Relaxed point defects in La2Zn2AsSbO2 (P4mm)

Each is one defect in a periodic cell, named by the atoms that it adds and removes. Nearby atoms may have rearranged, and its site needn't be the most stable one. Unless it was free, the lattice is the bulk crystal's, which may come from another functional.

La in place of one As atom (As7La17O16Sb8Zn16, charge -1, atomic moments summing to 0.6 μB), loosely relaxed in r2SCAN:
64
Lattice="-8.316 -8.316 0 8.316 -8.316 0 0 -8.316 9.3668" pbc="T T T"
O -6.27 -8.307 0.008
O -0.004 -14.613 0.061
O 2.049 -12.598 0.196
O -4.255 -6.279 0.21
La -0.254 -16.892 1.088
La -4.162 -12.493 1.152
La -0.136 -12.333 1.23
La -3.985 -8.471 1.221
La 0.031 -8.291 1.175
La 4.113 -8.309 1.159
La 0.008 -4.207 1.164
La 4.243 -12.39 1.278
La 1.902 -14.787 1.905
As 2.184 -6.054 2.947
As -1.915 -14.58 2.977
As 6.225 -10.403 3.034
As -6.283 -10.101 2.961
As 2.056 -10.142 2.97
As -1.916 -6.261 2.965
As -2.093 -10.423 3.052
Zn 2.077 -12.622 4.047
Zn 3.966 -14.513 4.091
Zn -4.051 -14.556 4.41
Zn -6.239 -12.309 4.432
Zn 0.101 -6.229 4.439
Zn 0.034 -18.632 4.515
Zn -1.996 -16.59 4.546
Zn 0.305 -14.501 4.507
Zn 6.209 -12.556 4.544
Zn 0.078 -10.422 4.536
Zn 4.072 -10.421 4.502
Zn -4.22 -10.336 4.506
Zn -2.112 -8.248 4.548
Zn 2.099 -8.146 4.487
Zn 2.149 -16.286 4.598
Zn -2.018 -12.54 4.562
Sb 4.085 -12.529 6.136
Sb 0.041 -20.795 6.195
Sb -4.143 -16.613 6.206
Sb -4.2 -12.518 6.182
Sb 0.022 -8.295 6.221
Sb -0.022 -16.667 6.333
Sb 4.196 -16.684 6.3
Sb 0.024 -12.473 6.265
La -2.155 -10.486 8.047
La -2.075 -18.739 8.066
La -6.231 -14.588 8.069
La 2.098 -14.55 8.106
La 6.25 -14.564 8.145
La 2.091 -10.393 8.147
La 2.073 -18.744 8.206
La -2.09 -14.574 8.205
O -2.1 -20.789 9.304
O -4.132 -18.744 9.303
O -0.016 -18.696 9.333
O -2.04 -16.652 9.328
O 6.151 -16.699 9.264
O 2.087 -16.627 9.328
O 0.006 -14.55 9.33
O 4.167 -14.548 9.34
O -2.099 -12.509 9.344
O -0.06 -10.486 9.254
O 4.129 -18.744 9.356
O 2.088 -12.466 9.353

La in place of one As atom (As7La17O16Sb8Zn16, charge -3, atomic moments summing to 0.7 μB), loosely relaxed in r2SCAN:
64
Lattice="-8.316 -8.316 0 8.316 -8.316 0 0 -8.316 9.3668" pbc="T T T"
O 2.082 -8.308 0.002
O -0.007 -6.236 0
O 2.082 -4.162 0.002
O 2.101 -12.505 0.064
O -6.215 -8.282 0.066
O -4.175 -6.236 0.115
O 0.036 -14.553 0.198
La -4.184 -12.505 1.209
La 0.03 -8.294 1.206
La 4.131 -8.284 1.209
La 0.029 -4.177 1.206
La -0.129 -16.796 1.285
La -0.127 -12.311 1.284
La 4.305 -12.282 1.255
La -4.008 -8.507 1.257
La 2.131 -14.552 1.77
As 2.058 -6.237 2.924
As -2.17 -14.553 2.999
As -6.243 -10.5 2.969
As 2.074 -10.287 2.969
As -2.106 -6.238 3.002
As -2.084 -10.399 3.089
As 6.233 -10.395 3.09
Zn 2.079 -16.416 4.122
Zn 2.082 -12.689 4.125
Zn 0.271 -14.549 4.192
Zn 3.862 -14.553 4.329
Zn -6.246 -12.527 4.433
Zn 2.073 -8.263 4.434
Zn -0.007 -6.237 4.432
Zn -4.206 -14.551 4.453
Zn 4.071 -10.453 4.549
Zn -4.247 -10.336 4.549
Zn 0.077 -18.667 4.56
Zn -2.028 -16.55 4.58
Zn -2.03 -12.559 4.582
Zn 6.172 -12.545 4.577
Zn 0.077 -10.439 4.559
Zn -2.148 -8.251 4.577
Sb 0.027 -20.824 6.219
Sb -4.185 -16.62 6.219
Sb 0.051 -16.613 6.238
Sb -4.187 -12.483 6.218
Sb 0.048 -12.49 6.24
Sb 0.025 -8.281 6.217
Sb 4.131 -16.644 6.282
Sb 4.134 -12.466 6.282
La -6.196 -14.552 8.001
La -2.06 -18.724 8.094
La 2.089 -14.551 8.112
La -2.06 -10.381 8.096
La 2.088 -18.729 8.192
La -2.092 -14.552 8.219
La 6.281 -14.552 8.232
La 2.091 -10.372 8.192
O -4.129 -18.746 9.338
O -0.012 -18.685 9.345
O 4.186 -18.674 9.337
O -2.05 -16.656 9.335
O 4.162 -14.552 9.348
O -2.05 -12.448 9.336
O -0.011 -10.42 9.343
O -2.085 -20.772 9.362
O 6.231 -16.649 9.363

La in place of one Sb atom (As8La17O16Sb7Zn16, charge +2, atomic moments summing to 1.1 μB), loosely relaxed in r2SCAN:
64
Lattice="-8.316 -8.316 0 8.316 -8.316 0 0 -8.316 9.3668" pbc="T T T"
O -2.089 -12.485 0.031
O 2.088 -12.499 0.044
O -4.18 -10.407 0.022
O -0.004 -10.376 0.043
O 4.175 -10.396 0.049
O 2.064 -8.316 0.038
O -0.004 -6.255 0.043
O -4.181 -6.224 0.023
O 4.174 -6.235 0.049
O -2.09 -4.144 0.029
O 2.088 -4.132 0.043
O -2.06 -8.316 0.051
La 0.001 -16.631 1.095
La -0.008 -12.506 1.211
La -4.198 -8.316 1.194
La 4.185 -8.314 1.232
La -0.008 -4.126 1.208
La -4.159 -12.468 1.276
La 4.157 -12.48 1.277
La -0.006 -8.315 1.267
As -2.144 -14.475 2.768
As 2.137 -14.498 2.762
As 6.172 -10.471 2.767
As -6.176 -10.448 2.761
As -2.094 -10.402 3.041
As 2.089 -10.415 3.045
As -2.096 -6.231 3.038
As 2.09 -6.217 3.041
Zn -0.005 -18.541 4.078
Zn -1.859 -16.631 4.077
Zn 1.89 -16.631 4.062
Zn -0.006 -14.726 4.083
Zn 4.084 -14.553 4.471
Zn -4.076 -14.539 4.475
Zn 2.087 -12.553 4.502
Zn -2.079 -12.543 4.501
Zn -6.225 -12.398 4.496
Zn 6.236 -12.408 4.497
Zn 0.002 -10.5 4.495
Zn -4.23 -10.396 4.472
Zn 4.24 -10.413 4.474
Zn -2.18 -8.316 4.517
Zn 2.184 -8.316 4.516
Zn 0.002 -6.134 4.491
Sb 0.007 -20.368 6.148
Sb -3.703 -16.635 6.138
Sb 3.689 -16.633 6.148
Sb 0.007 -12.898 6.152
Sb -4.153 -12.466 6.209
Sb 4.163 -12.482 6.21
Sb 0.005 -8.316 6.176
La 0.041 -16.639 6.404
La -6.226 -14.533 8.177
La 6.217 -14.537 8.192
La -2.098 -10.408 8.188
La 2.091 -10.416 8.178
La -2.135 -18.763 8.333
La 2.144 -18.779 8.346
La -2.135 -14.501 8.335
La 2.142 -14.486 8.347
O -0.006 -22.851 9.294
O -6.224 -16.632 9.283
O 6.218 -16.632 9.305
O -0.007 -10.411 9.293

La in place of one Sb atom (As8La17O16Sb7Zn16, charge +4), loosely relaxed in r2SCAN:
64
Lattice="-8.316 -8.316 0 8.316 -8.316 0 0 -8.316 9.3668" pbc="T T T"
O -2.078 -4.143 0.048
O -2.075 -12.486 0.052
O 2.075 -12.521 0.084
O -4.206 -10.424 0.061
O 4.208 -10.436 0.056
O -4.209 -6.208 0.062
O 4.209 -6.195 0.058
O 2.082 -4.11 0.08
La -0.018 -16.637 1.189
La -0.016 -12.551 1.225
La -4.177 -8.318 1.186
La 4.158 -8.318 1.152
La -0.014 -4.089 1.212
La -4.142 -12.458 1.343
La 4.172 -12.487 1.338
La -0.09 -8.314 1.308
As -2.055 -14.571 2.92
As 2.041 -14.575 2.908
As -6.276 -10.373 2.905
As -2.05 -10.382 2.927
As 2.058 -10.37 2.895
As 6.261 -10.383 2.919
As -2.053 -6.254 2.925
As 2.062 -6.266 2.894
Zn -0.004 -18.52 4.447
Zn 1.847 -16.633 4.379
Zn -4.137 -14.595 4.419
Zn 4.129 -14.592 4.43
Zn -6.268 -12.457 4.431
Zn 2.047 -12.493 4.435
Zn -4.189 -10.354 4.427
Zn 0.026 -10.449 4.438
Zn 4.181 -10.354 4.418
Zn 2.125 -8.318 4.437
Zn 0.027 -6.185 4.436
Zn -1.829 -16.635 4.452
Zn -0.006 -14.749 4.45
Zn -2.037 -12.498 4.457
Zn 6.28 -12.453 4.455
Zn -2.145 -8.317 4.455
Sb -4.155 -12.471 6.086
Sb 4.16 -12.466 6.088
Sb 0.014 -20.629 6.174
Sb -3.948 -16.634 6.168
Sb 3.91 -16.633 6.173
Sb 0.013 -12.642 6.175
Sb -0.004 -8.315 6.152
La 0.181 -16.627 7.42
La 2.314 -18.969 8.209
La -2.289 -18.866 8.197
La -6.253 -14.572 8.19
La 6.253 -14.55 8.174
La -2.29 -14.398 8.199
La 2.311 -14.299 8.211
La -2.067 -10.393 8.171
La 2.064 -10.373 8.19
O -0.005 -18.456 8.89
O -0.006 -14.792 8.914
O 2.001 -16.631 8.971
O -2.041 -16.631 9.2
O -0.014 -22.862 9.338
O -6.231 -16.631 9.326
O 6.21 -16.631 9.326
O -0.015 -10.404 9.331

La in place of one Sb atom (As8La17O16Sb7Zn16, charge +1, atomic moments summing to 0.6 μB), loosely relaxed in r2SCAN:
64
Lattice="-8.316 -8.316 0 8.316 -8.316 0 0 -8.316 9.3668" pbc="T T T"
O 2.092 -12.5 0.048
O 4.174 -6.253 0
O -4.183 -6.222 0.034
O -2.088 -4.141 0.04
O 0.001 -10.372 0.055
O 4.184 -10.394 0.053
O -2.059 -8.313 0.07
O 2.068 -8.319 0.057
O -0.005 -6.261 0.059
La 0 -16.633 1.116
La -4.159 -12.465 1.215
La -0.012 -12.502 1.207
La -4.195 -8.325 1.195
La 4.188 -8.307 1.231
La 0.004 -4.129 1.206
La 4.16 -12.48 1.288
La -0.004 -8.316 1.296
As -2.205 -14.405 2.714
As -6.112 -10.523 2.704
As 2.106 -14.541 2.805
As 6.209 -10.429 2.814
As -2.081 -10.372 3.035
As 2.076 -6.246 3.041
As 2.106 -10.428 3.062
As -2.111 -6.213 3.059
Zn 0.087 -18.547 4.091
Zn 1.88 -16.729 4.093
Zn -1.865 -16.538 4.116
Zn -0.096 -14.717 4.094
Zn -4.233 -10.403 4.449
Zn 4.058 -14.564 4.499
Zn -4.079 -14.537 4.453
Zn 2.079 -12.566 4.523
Zn -2.084 -12.52 4.477
Zn -6.221 -12.416 4.474
Zn 6.24 -12.389 4.526
Zn 0.005 -10.498 4.504
Zn 4.257 -10.398 4.507
Zn -2.209 -8.304 4.538
Zn 2.189 -8.327 4.54
Zn -0.005 -6.135 4.502
Sb 0.031 -20.412 6.165
Sb 3.756 -16.656 6.162
Sb -3.775 -16.611 6.159
Sb -0.015 -12.852 6.168
Sb -4.154 -12.468 6.205
Sb 4.16 -12.483 6.224
Sb -0.006 -8.316 6.186
La 0.036 -16.636 6.308
La -6.223 -14.533 8.181
La 6.23 -14.548 8.168
La -2.096 -10.41 8.188
La 2.083 -10.406 8.152
La -2.118 -18.747 8.315
La -2.132 -14.505 8.344
La 2.129 -14.508 8.325
La 2.144 -18.77 8.351
O -0.004 -22.853 9.297
O -2.073 -20.797 9.348
O -4.176 -18.713 9.337
O -6.226 -16.634 9.289
O 6.225 -16.632 9.307
O -0.004 -10.409 9.295
O 2.075 -12.455 9.355

La in place of one Sb atom (As8La17O16Sb7Zn16, charge +3, atomic moments summing to 0.6 μB), relaxed in r2SCAN:
64
Lattice="-8.316 -8.316 0 8.316 -8.316 0 0 -8.316 9.3668" pbc="T T T"
O -2.08 -12.507 0.052
O 2.082 -12.513 0.065
O -4.205 -10.417 0.05
O 4.203 -10.417 0.06
O -4.206 -6.213 0.053
O 4.205 -6.214 0.062
O -2.082 -4.121 0.054
O 2.082 -4.114 0.065
La -0.009 -16.636 1.158
La -0.005 -12.505 1.189
La -4.167 -8.317 1.164
La -0.025 -8.317 1.23
La 4.149 -8.318 1.176
La -0.007 -4.127 1.195
La -4.155 -12.471 1.313
La 4.16 -12.474 1.316
As -2.061 -14.554 2.887
As 2.051 -14.575 2.881
As -6.266 -10.382 2.883
As -2.066 -10.385 2.941
As 2.073 -10.385 2.937
As 6.255 -10.402 2.891
As -2.066 -6.253 2.94
As 2.076 -6.254 2.933
Zn 1.859 -16.637 4.347
Zn -0.005 -18.516 4.4
Zn -1.836 -16.636 4.376
Zn -0.007 -14.751 4.391
Zn -4.115 -14.582 4.436
Zn 4.122 -14.587 4.433
Zn 2.059 -12.511 4.446
Zn -6.256 -12.446 4.444
Zn 0.012 -10.462 4.438
Zn -4.196 -10.356 4.432
Zn 4.201 -10.363 4.436
Zn 0.015 -6.175 4.436
Zn -2.052 -12.506 4.462
Zn 6.267 -12.451 4.464
Zn -2.137 -8.318 4.452
Zn 2.145 -8.318 4.453
Sb -4.158 -12.465 6.116
Sb 4.159 -12.476 6.117
Sb 0.015 -20.584 6.167
Sb -3.887 -16.628 6.169
Sb 3.881 -16.628 6.171
Sb 0.011 -12.691 6.166
Sb 0.003 -8.317 6.156
La 0.029 -16.627 7.256
La -2.248 -18.862 8.211
La 2.249 -18.876 8.228
La -6.242 -14.556 8.188
La 6.24 -14.557 8.183
La -2.248 -14.397 8.215
La 2.252 -14.384 8.232
La -2.075 -10.39 8.183
La 2.071 -10.39 8.184
O -0.005 -18.54 9.04
O 2.005 -16.629 9.136
O -0.005 -14.705 9.067
O -2.017 -16.629 9.18
O -0.007 -22.854 9.324
O -6.222 -16.632 9.311
O 6.219 -16.633 9.319
O -0.007 -10.411 9.321

La in place of one Zn atom (As8La17O16Sb8Zn15, charge +1), loosely relaxed in r2SCAN:
64
Lattice="-8.316 -8.316 0 8.316 -8.316 0 0 -8.316 9.3668" pbc="T T T"
O -6.24 -8.314 0.015
O -2.084 -8.315 0.015
La -0.048 -16.631 1.136
La -4.128 -8.314 1.132
La -4.177 -12.502 1.152
La 0.014 -12.443 1.156
La 4.139 -12.443 1.155
La 0.016 -8.316 1.169
La 4.131 -8.316 1.158
La 0.014 -4.185 1.159
As -2.104 -14.536 2.906
As -2.056 -10.412 2.908
As 2.08 -10.353 2.945
As 6.216 -10.41 2.908
As 2.08 -6.278 2.941
As -2.052 -6.218 2.909
As 2.077 -14.213 2.958
As -6.235 -10.735 2.957
La 2.079 -16.627 4.327
Zn -2.159 -16.631 4.374
Zn -4.159 -14.565 4.444
Zn 0.008 -10.382 4.443
Zn 4.16 -10.382 4.446
Zn -2.011 -8.315 4.376
Zn 0.009 -6.252 4.446
Zn -0.116 -18.846 4.488
Zn -0.129 -14.423 4.495
Zn 4.293 -14.416 4.49
Zn -2.077 -12.472 4.469
Zn 6.24 -12.47 4.472
Zn -4.023 -10.526 4.495
Zn 2.074 -8.316 4.453
Zn -6.235 -12.664 4.614
Zn 2.081 -12.285 4.613
Sb -0.036 -20.831 6.243
Sb -4.16 -16.631 6.185
Sb -4.115 -12.519 6.245
Sb -0.036 -12.434 6.241
Sb 4.2 -12.429 6.245
Sb -0.004 -8.318 6.184
Sb -0.184 -16.632 6.262
Sb 4.333 -16.629 6.264
La -2.091 -18.715 8.189
La 2.079 -18.709 8.151
La -6.24 -14.562 8.17
La 2.078 -14.551 8.154
La -2.092 -14.549 8.188
La 6.254 -14.543 8.184
La -2.061 -10.405 8.187
La 2.077 -10.383 8.171
O 2.079 -20.777 9.292
O 0.006 -18.694 9.328
O 4.143 -18.696 9.325
O 2.077 -16.631 9.322
O 0.005 -14.567 9.329
O 4.144 -14.567 9.327
O 2.078 -12.483 9.293
O 0.01 -22.875 9.355
O -2.077 -20.787 9.358
O -4.176 -18.706 9.362
O 6.249 -16.631 9.363
O -4.177 -14.555 9.362
O -2.076 -12.477 9.359
O 0.012 -10.387 9.355

Zn in place of one O atom (As8La16O15Sb8Zn17, charge +2), loosely relaxed in r2SCAN:
64
Lattice="-8.316 -8.316 0 8.316 -8.316 0 0 -8.316 9.3668" pbc="T T T"
O 2.083 -8.315 0.009
O 4.173 -6.261 -0.001
O 6.257 -8.315 0.093
La -4.115 -8.316 1.127
La -4.132 -12.508 1.206
La 0.03 -12.509 1.158
La 4.185 -12.438 1.206
La 0.002 -8.316 1.194
La 4.134 -8.317 1.236
La 0.03 -4.121 1.158
La -0.239 -16.632 1.578
As 2.054 -14.585 2.904
As -6.265 -10.365 2.904
As -2.105 -10.401 2.882
As -2.103 -6.235 2.881
As -2.125 -14.564 3.026
As 2.085 -10.412 2.957
As 6.193 -10.381 3.025
As 2.085 -6.222 2.956
Zn 4.131 -14.593 4.398
Zn 6.264 -12.508 4.44
Zn -2.055 -12.442 4.443
Zn -0.005 -10.457 4.395
Zn -4.189 -10.357 4.404
Zn -2.21 -8.318 4.371
Zn -0.004 -6.175 4.397
Zn 0.015 -18.698 4.488
Zn 2.06 -16.632 4.501
Zn -4.203 -14.565 4.54
Zn 0.015 -14.564 4.488
Zn 2.091 -12.514 4.482
Zn -6.225 -12.436 4.482
Zn 4.114 -10.387 4.543
Zn 2.104 -8.317 4.473
Zn -2.163 -16.632 4.628
Sb -0.087 -8.316 6.039
Sb -0.005 -20.777 6.179
Sb -0.011 -16.629 6.222
Sb 4.151 -16.631 6.183
Sb 4.226 -12.558 6.156
Sb -0.007 -12.486 6.179
Sb -4.091 -12.396 6.158
Sb -4.235 -16.632 6.3
La -6.085 -14.235 7.976
La 2.237 -10.714 7.972
La -2.042 -18.73 8.181
La 2.098 -18.654 8.176
La 2.098 -14.609 8.176
La 6.256 -14.581 8.212
La -2.042 -14.534 8.182
La -2.058 -10.365 8.213
Zn -7.394 -16.636 8.434
O 2.112 -20.735 9.347
O -4.187 -18.722 9.31
O -4.188 -14.542 9.31
O 2.111 -12.528 9.346
O 0.039 -10.3 9.35
O 0.035 -22.963 9.354
O -2.053 -20.817 9.361
O 0.007 -18.714 9.355
O 4.174 -18.686 9.364
O -2.092 -16.632 9.362
O 0.007 -14.548 9.355
O -2.052 -12.446 9.36

Zn in place of one As atom (As7La16O16Sb8Zn17, charge +1), loosely relaxed in r2SCAN:
64
Lattice="-8.316 -8.316 0 8.316 -8.316 0 0 -8.316 9.3668" pbc="T T T"
O -0.006 -14.552 0.033
O 2.082 -12.491 0.063
O -6.233 -8.296 0.068
O -4.169 -6.237 0.07
La -0.047 -16.647 1.202
La -4.177 -12.48 1.154
La -0.045 -12.457 1.202
La 4.2 -12.449 1.204
La -4.114 -8.341 1.204
La 0.006 -8.304 1.169
La 4.139 -8.309 1.153
La 0.005 -4.159 1.164
As -2.334 -14.554 2.858
As -2.068 -10.394 2.94
As 6.247 -10.397 2.938
As -2.021 -6.238 2.941
As -6.207 -10.423 2.963
As 2.109 -10.366 2.962
As 2.037 -6.238 2.981
Zn 1.979 -14.552 3.212
Zn -0.219 -14.55 4.085
Zn 4.163 -14.558 4.301
Zn -2.122 -16.609 4.436
Zn -2.123 -12.5 4.435
Zn 0.012 -18.721 4.451
Zn 2.203 -16.752 4.492
Zn -4.238 -14.555 4.489
Zn -6.222 -12.493 4.544
Zn 6.275 -12.478 4.479
Zn 2.196 -12.351 4.494
Zn -4.114 -10.41 4.484
Zn 0.012 -10.383 4.453
Zn 4.201 -10.381 4.483
Zn -2.039 -8.314 4.48
Zn 2.093 -8.3 4.543
Zn 0 -6.237 4.476
Sb 0.044 -16.526 6.03
Sb 0.038 -12.577 6.038
Sb 0.016 -20.777 6.223
Sb -4.127 -16.63 6.232
Sb 4.218 -16.622 6.195
Sb -4.128 -12.48 6.233
Sb 4.214 -12.491 6.192
Sb 0.016 -8.326 6.226
La 2.079 -14.553 8.128
La -2.066 -18.711 8.176
La 2.088 -18.73 8.19
La -6.235 -14.553 8.232
La -2.076 -14.552 8.186
La 6.245 -14.551 8.184
La -2.069 -10.394 8.177
La 2.086 -10.37 8.193
O -2.083 -20.778 9.345
O -4.155 -18.702 9.343
O 0.006 -18.7 9.34
O 4.16 -18.719 9.345
O -2.062 -16.628 9.333
O 2.072 -16.63 9.313
O 6.232 -16.641 9.344
O 4.134 -14.552 9.308
O 0.002 -14.55 9.332
O -2.065 -12.476 9.334
O 2.072 -12.471 9.309
O 0.004 -10.399 9.337

Zn in place of one As atom (As7La16O16Sb8Zn17, charge +3), relaxed in r2SCAN:
64
Lattice="-8.316 -8.316 0 8.316 -8.316 0 0 -8.316 9.3668" pbc="T T T"
O 0.019 -14.551 0.047
O 2.084 -12.485 0.041
O -6.231 -8.302 0.042
O -4.175 -6.235 0.048
La -4.167 -12.486 1.149
La 0.004 -8.305 1.137
La 4.15 -8.303 1.147
La 0.005 -4.164 1.14
La -0.034 -16.674 1.167
La -0.036 -12.429 1.166
La 4.195 -12.436 1.166
La -4.12 -8.352 1.164
As -2.097 -14.556 2.908
As -6.245 -10.483 2.894
As -2.077 -10.404 2.888
As 6.241 -10.393 2.887
As 2.069 -10.307 2.896
As -2.05 -6.238 2.884
As 2.078 -6.236 2.966
Zn 2.109 -14.553 3.49
Zn -0.013 -18.758 4.399
Zn 2.08 -16.854 4.385
Zn -2.114 -16.667 4.444
Zn -2.117 -12.443 4.444
Zn 6.285 -12.433 4.43
Zn 2.073 -12.253 4.385
Zn -4.145 -10.448 4.384
Zn -0.015 -10.346 4.402
Zn 4.171 -10.344 4.384
Zn -2.03 -8.359 4.428
Zn -4.18 -14.554 4.48
Zn 4.497 -14.558 4.549
Zn -0.281 -14.55 4.533
Zn -6.238 -12.505 4.536
Zn 2.079 -8.285 4.535
Zn 0.023 -6.235 4.475
Sb 0.056 -16.629 6.101
Sb 4.111 -16.643 6.087
Sb 0.049 -12.473 6.104
Sb 4.112 -12.467 6.085
Sb -0.024 -20.779 6.201
Sb -4.133 -16.646 6.198
Sb -4.135 -12.462 6.201
Sb -0.023 -8.323 6.201
La -2.082 -18.712 8.161
La 2.085 -18.728 8.184
La -6.235 -14.552 8.213
La -2.102 -14.552 8.177
La 2.085 -14.554 8.163
La 6.261 -14.553 8.19
La -2.081 -10.389 8.167
La 2.087 -10.372 8.182
O -2.085 -20.789 9.322
O -4.155 -18.721 9.329
O -0.009 -18.705 9.319
O 4.16 -18.7 9.33
O -2.076 -16.636 9.304
O 2.081 -16.629 9.309
O 6.234 -16.63 9.327
O -0.01 -14.55 9.308
O 4.159 -14.552 9.309
O -2.076 -12.467 9.306
O 2.08 -12.474 9.305
O -0.005 -10.397 9.32

Zn in place of one As atom (As7La16O16Sb8Zn17, charge -1, atomic moments summing to 1 μB), relaxed in r2SCAN:
64
Lattice="-8.316 -8.316 0 8.316 -8.316 0 0 -8.316 9.3668" pbc="T T T"
La -0.014 -16.625 1.195
La -4.163 -12.479 1.171
La -0.012 -12.482 1.196
La 4.164 -12.482 1.193
La -4.15 -8.307 1.193
La -0.001 -8.309 1.173
La 4.152 -8.311 1.169
La -0.001 -4.164 1.174
As -2.17 -14.552 2.918
Zn 2.064 -14.553 2.855
As -2.01 -6.238 2.94
As -6.233 -10.422 2.955
As -2.075 -10.395 2.961
As 2.082 -10.368 2.958
As 6.24 -10.394 2.961
As 2.075 -6.236 2.958
Zn 0.059 -14.552 4.221
Zn 4.071 -14.553 4.24
Zn 2.11 -16.553 4.378
Zn -4.173 -14.552 4.444
Zn 2.111 -12.556 4.379
Zn 0.017 -6.236 4.45
Zn 0.02 -18.702 4.473
Zn -2.071 -16.601 4.481
Zn -6.233 -12.486 4.512
Zn -2.07 -12.506 4.483
Zn 6.23 -12.5 4.492
Zn -4.162 -10.383 4.475
Zn 0.02 -10.402 4.476
Zn 4.154 -10.405 4.475
Zn -2.086 -8.291 4.492
Zn 2.082 -8.302 4.51
Sb 0.003 -20.789 6.205
Sb -4.148 -16.626 6.203
Sb 0.017 -16.604 6.158
Sb 4.162 -16.62 6.188
Sb -4.146 -12.478 6.202
Sb 0.022 -12.497 6.161
Sb 4.162 -12.484 6.187
Sb 0.002 -8.314 6.206
La 2.083 -14.552 8.144
La -2.074 -18.71 8.176
La 2.083 -18.712 8.166
La -6.235 -14.552 8.204
La -2.066 -14.552 8.158
La 6.23 -14.552 8.158
La -2.075 -10.395 8.177
La 2.083 -10.391 8.168
O -0.022 -22.869 9.334
O -2.083 -20.788 9.347
O -4.159 -18.71 9.35
O 0 -18.706 9.349
O 4.156 -18.712 9.349
O -2.068 -16.627 9.34
O 2.078 -16.629 9.333
O 6.232 -16.633 9.346
O -4.144 -14.553 9.344
O 0.002 -14.552 9.333
O 4.147 -14.552 9.33
O -2.068 -12.478 9.341
O 2.078 -12.475 9.333
O -0.001 -10.4 9.348
O 2.081 -20.78 9.352
O -6.235 -16.641 9.353

Zn in place of one As atom (As7La16O16Sb8Zn17, charge -3), relaxed in r2SCAN:
64
Lattice="-8.316 -8.316 0 8.316 -8.316 0 0 -8.316 9.3668" pbc="T T T"
O -2.082 -12.482 0.009
O -4.164 -10.398 0.007
O 0.001 -10.393 0.014
O 4.152 -10.393 0.009
O -2.072 -8.31 0.008
O 6.235 -8.309 0.007
O -2.071 -4.167 0.007
O 0.004 -2.082 0.009
La 0.034 -16.597 1.207
La -4.162 -12.474 1.189
La 0.033 -12.51 1.206
La 4.123 -12.508 1.206
La -4.194 -8.283 1.207
La -0.002 -8.315 1.192
La 4.157 -8.315 1.19
La -0.001 -4.159 1.19
Zn 2.074 -14.547 2.676
As 2.087 -6.229 2.922
As -2.106 -14.552 2.972
As -6.234 -10.445 2.954
As -2.077 -10.397 2.991
As 6.241 -10.394 2.991
As 2.081 -10.319 2.959
As -2.037 -6.237 2.968
Zn 2.076 -16.438 4.319
Zn 0.198 -14.547 4.279
Zn 3.967 -14.549 4.26
Zn 2.076 -12.648 4.3
Zn -4.162 -14.555 4.439
Zn 0.022 -6.239 4.434
Zn 0.039 -18.688 4.494
Zn -2.035 -16.598 4.531
Zn -6.234 -12.496 4.477
Zn -2.036 -12.508 4.532
Zn 6.197 -12.514 4.532
Zn -4.184 -10.373 4.493
Zn 0.038 -10.422 4.499
Zn 4.132 -10.421 4.496
Zn -2.121 -8.277 4.531
Zn 2.08 -8.277 4.486
Sb 0.013 -20.808 6.196
Sb 0.001 -16.655 6.249
Sb -4.162 -16.62 6.203
Sb 4.155 -16.65 6.241
Sb -4.164 -12.491 6.199
Sb 0.004 -12.458 6.248
Sb 4.149 -12.465 6.236
Sb 0.007 -8.302 6.202
La -2.049 -14.554 8.149
La 2.083 -14.555 8.131
La -2.074 -18.715 8.208
La 2.083 -18.69 8.163
La -6.231 -14.553 8.241
La 6.215 -14.553 8.152
La -2.075 -10.396 8.21
La 2.085 -10.417 8.16
O -0.047 -22.87 9.283
O 2.083 -20.747 9.299
O -6.233 -16.675 9.294
O -4.109 -14.553 9.297
O 0.008 -14.554 9.349
O 4.145 -14.553 9.35
O 2.08 -16.62 9.355
O 2.08 -12.486 9.351

Zn in place of one As atom (As7La16O16Sb8Zn17, charge -2, atomic moments summing to 0.5 μB), relaxed in r2SCAN:
64
Lattice="-8.316 -8.316 0 8.316 -8.316 0 0 -8.316 9.3668" pbc="T T T"
La 0.02 -16.595 1.177
La -4.156 -12.472 1.179
La 0.019 -12.51 1.179
La 4.136 -12.51 1.179
La -4.18 -8.279 1.177
La -0.004 -8.314 1.183
La 4.16 -8.317 1.177
La -0.003 -4.159 1.183
Zn 2.067 -14.552 2.677
As -2.118 -14.555 2.948
As -2.028 -6.239 2.947
As -6.234 -10.387 2.977
As -2.076 -10.394 2.959
As 2.08 -10.405 2.977
As 6.24 -10.396 2.958
As 2.083 -6.236 2.955
Zn 3.982 -14.551 4.23
Zn 0.172 -14.55 4.26
Zn 2.074 -16.449 4.405
Zn -4.158 -14.553 4.438
Zn 2.073 -12.661 4.413
Zn 0.013 -6.237 4.44
Zn 0.018 -18.683 4.48
Zn -2.05 -16.61 4.488
Zn -6.234 -12.475 4.507
Zn -2.049 -12.5 4.488
Zn 6.214 -12.508 4.493
Zn -4.163 -10.361 4.48
Zn 0.018 -10.422 4.482
Zn 4.152 -10.428 4.48
Zn -2.103 -8.285 4.494
Zn 2.081 -8.314 4.505
Sb -0.001 -20.792 6.194
Sb -4.147 -16.629 6.191
Sb -0.008 -16.633 6.217
Sb 4.163 -16.62 6.209
Sb -4.147 -12.476 6.191
Sb -0.012 -12.466 6.223
Sb 4.167 -12.48 6.213
Sb -0.001 -8.314 6.195
La -2.048 -14.552 8.141
La 6.214 -14.551 8.144
La -2.073 -18.709 8.199
La 2.084 -18.691 8.156
La -6.234 -14.552 8.219
La 2.084 -14.551 8.152
La -2.073 -10.395 8.2
La 2.085 -10.413 8.154
O -0.048 -22.868 9.266
O 2.083 -20.749 9.285
O -6.233 -16.672 9.284
O -4.112 -14.552 9.28
O 0.009 -14.552 9.345
O 4.147 -14.552 9.349
O 2.082 -12.481 9.349
O -2.085 -20.793 9.356
O -4.163 -18.714 9.36
O 0.003 -18.705 9.362
O 4.153 -18.707 9.359
O -2.064 -16.625 9.359
O 2.082 -16.622 9.35
O 6.231 -16.627 9.354
O -2.065 -12.48 9.361
O 0.004 -10.4 9.361
